Relaxed point defects in In2ThSe3 (P21/m)

Each is one defect in a periodic cell, named by the atoms that it adds and removes. Nearby atoms may have rearranged, and its site needn't be the most stable one. Unless it was free, the lattice is the bulk crystal's, which may come from another functional.

In in place of one Se atom (In17Se23Th8, charge -2, atomic moments summing to 0.5 μB), loosely relaxed in r2SCAN+rVV10:
48
Lattice="8.2495 -8.5308 -0.0385 -8.2495 -8.5308 0.0385 -7.5279 0 -10.7992" pbc="T T T"
Se -1.815 -7.578 -10.689
Se -10.09 -7.479 -10.593
Se -9.983 -11.798 -10.539
Se -10.102 -3.197 -10.541
In -7.211 -11.498 -9.298
In -7.189 -7.305 -9.183
In 0.973 -7.692 -9.13
Th -3.082 -9.61 -8.951
Th -11.13 -9.659 -8.884
Th -11.204 -5.362 -8.874
Th -2.684 -5.49 -8.736
In -7.312 -3.024 -8.573
Se -8.193 -13.776 -7.789
Se -4.523 -7.497 -7.67
Se -8.666 -9.563 -7.477
Se -4.127 -11.773 -7.355
Se -12.359 -7.535 -7.351
Se -8.803 -5.325 -7.355
Se -0.79 -9.36 -7.323
Se -3.816 -3.287 -7.298
In -1.439 -6.765 -5.673
In -1.317 -3.335 -5.677
In -1.689 -11.632 -5.486
In -9.87 -7.541 -5.486
In -5.909 -9.579 -5.306
In -5.937 -5.247 -5.272
In -5.875 -13.907 -5.178
In 2.049 -9.751 -5.173
In 0.745 -7.385 -3.713
Se 4.675 -9.667 -3.495
Se -3.297 -13.908 -3.357
Se -3.456 -9.578 -3.441
Se -3.52 -5.335 -3.368
Se -6.889 -11.736 -3.338
Se -7.063 -7.508 -3.327
Se 1.092 -11.86 -3.24
Th 3.543 -7.464 -1.989
Th 3.589 -11.764 -1.87
In -0.172 -9.563 -1.866
Th -4.636 -7.492 -1.858
Th -4.488 -11.759 -1.838
In -0.165 -1.218 -1.777
In -0.327 -13.997 -1.699
In 0.068 -5.253 -1.638
Se 2.412 -9.562 -0.282
Se 2.439 -13.921 -0.152
Se -5.729 -9.684 -0.161
Se 2.685 -5.327 -0.111

In in place of one Th atom (In17Se24Th7, charge -3), relaxed in r2SCAN+rVV10:
48
Lattice="8.2495 -8.5308 -0.0385 -8.2495 -8.5308 0.0385 -7.5279 0 -10.7992" pbc="T T T"
Se -1.72 -7.492 -10.656
Se -9.957 -11.703 -10.623
Se -10.009 -7.451 -10.593
Se -9.945 -3.202 -10.606
In 0.794 -7.504 -9.059
Th -2.92 -9.562 -9.013
In -7.202 -7.442 -8.978
Th -2.894 -5.369 -9.033
In -7.225 -11.731 -8.948
Th -11.124 -9.602 -8.893
Th -11.115 -5.303 -8.884
In -7.196 -3.141 -8.912
Se -4.234 -7.442 -7.546
Se -0.469 -5.354 -7.516
Se -4.04 -11.706 -7.382
Se -8.749 -9.598 -7.354
Se -0.559 -9.544 -7.424
Se -8.727 -5.296 -7.352
Se -4.067 -3.219 -7.433
Se -12.25 -7.458 -7.339
In -9.898 -7.44 -5.405
In -1.565 -7.435 -5.42
In -1.726 -3.272 -5.418
In -5.824 -13.899 -5.269
In -1.714 -11.642 -5.345
In -5.916 -9.589 -5.263
In 2.346 -9.639 -5.301
In -5.892 -5.378 -5.244
Se 0.929 -7.498 -3.68
Se -3.32 -1.348 -3.564
Se -3.244 -13.571 -3.541
Se -7.016 -11.761 -3.389
Se 1.227 -11.764 -3.397
Se -3.507 -9.539 -3.377
Se -3.485 -5.393 -3.351
Se -7.079 -7.485 -3.311
In 3.628 -7.443 -2.066
Th 3.64 -11.692 -1.87
In -0.136 -9.527 -1.87
In -0.138 -5.423 -1.87
In -0.422 -13.831 -1.84
Th -4.615 -11.776 -1.842
Th -4.683 -7.469 -1.779
In -0.406 -1.129 -1.847
Se 2.453 -9.69 -0.161
Se 2.486 -13.86 -0.127
Se -5.768 -9.626 -0.106
Se 2.404 -5.174 -0.105

In in place of one Th atom (In17Se24Th7, charge -1), loosely relaxed in r2SCAN+rVV10:
48
Lattice="8.2495 -8.5308 -0.0385 -8.2495 -8.5308 0.0385 -7.5279 0 -10.7992" pbc="T T T"
Se -1.84 -7.446 -10.721
Se -9.993 -11.746 -10.632
Se -10.008 -7.443 -10.622
Se -9.999 -3.163 -10.617
In 0.868 -7.479 -9.076
In -7.268 -11.729 -8.963
Th -2.94 -9.578 -8.966
Th -2.971 -5.331 -8.986
In -7.288 -3.178 -8.995
Th -11.15 -9.605 -8.949
In -7.269 -7.457 -8.949
Th -11.16 -5.302 -8.931
Se -4.041 -11.72 -7.371
Se -8.763 -9.602 -7.416
Se -0.518 -9.563 -7.433
Se -12.305 -7.463 -7.406
Se -8.755 -5.288 -7.428
Se -0.578 -5.306 -7.436
Se -4.118 -3.171 -7.431
Se -4.016 -7.456 -7.313
In -1.637 -11.74 -5.491
In -1.535 -7.404 -5.505
In -1.701 -3.123 -5.532
In -9.898 -7.431 -5.443
In -5.848 -13.948 -5.264
In -5.913 -9.639 -5.283
In 2.405 -9.562 -5.296
In -5.932 -5.333 -5.261
Se -3.421 -13.953 -3.381
Se -7.029 -11.796 -3.401
Se 1.211 -11.705 -3.399
Se -3.514 -9.634 -3.405
Se 4.868 -9.539 -3.387
Se -7.063 -7.494 -3.362
Se -3.527 -5.301 -3.4
Se 1.401 -7.489 -3.284
In 3.715 -7.484 -1.954
Th -4.638 -11.833 -1.856
Th 3.603 -11.654 -1.865
Th -4.644 -7.471 -1.872
In -0.31 -13.87 -1.842
In -0.172 -9.549 -1.821
In -0.167 -5.386 -1.846
In -0.299 -1.118 -1.846
Se 2.471 -13.869 -0.205
Se -5.767 -9.625 -0.179
Se 2.428 -5.359 -0.184
Se 2.427 -9.609 -0.136

In in place of one Th atom (In17Se24Th7, charge -2, atomic moments summing to 0.6 μB), relaxed in r2SCAN+rVV10:
48
Lattice="8.2495 -8.5308 -0.0385 -8.2495 -8.5308 0.0385 -7.5279 0 -10.7992" pbc="T T T"
Se -1.771 -7.475 -10.673
Se -9.968 -11.723 -10.629
Se -9.991 -7.447 -10.609
Se -9.976 -3.167 -10.609
In 0.795 -7.504 -9.063
In -7.232 -11.736 -8.951
Th -2.934 -9.556 -8.982
Th -2.924 -5.357 -9.017
Th -11.131 -9.598 -8.928
In -7.2 -7.448 -8.935
Th -11.125 -5.306 -8.914
In -7.24 -3.141 -8.93
Se -0.517 -5.337 -7.461
Se -4.044 -11.718 -7.388
Se -8.753 -9.609 -7.381
Se -0.561 -9.56 -7.387
Se -12.254 -7.458 -7.36
Se -4.113 -7.437 -7.413
Se -8.733 -5.284 -7.388
Se -4.089 -3.194 -7.443
In -1.733 -3.166 -5.467
In -1.723 -11.763 -5.39
In -9.882 -7.437 -5.433
In -1.449 -7.412 -5.438
In -5.837 -13.878 -5.312
In -5.917 -9.602 -5.258
In 2.369 -9.646 -5.34
In -5.912 -5.36 -5.243
Se -3.366 -13.791 -3.463
Se 1.162 -7.487 -3.538
Se -3.375 -1.171 -3.48
Se -7.027 -11.764 -3.386
Se 1.208 -11.739 -3.393
Se -3.498 -9.589 -3.393
Se -3.504 -5.339 -3.371
Se -7.062 -7.486 -3.322
In 3.61 -7.488 -2.076
Th 3.612 -11.667 -1.866
In -0.161 -9.538 -1.85
In -0.148 -5.392 -1.857
In -0.383 -13.863 -1.831
Th -4.629 -11.802 -1.846
Th -4.65 -7.471 -1.819
In -0.373 -1.107 -1.841
Se 2.483 -13.864 -0.163
Se 2.433 -9.631 -0.156
Se 2.427 -5.283 -0.164
Se -5.761 -9.623 -0.144
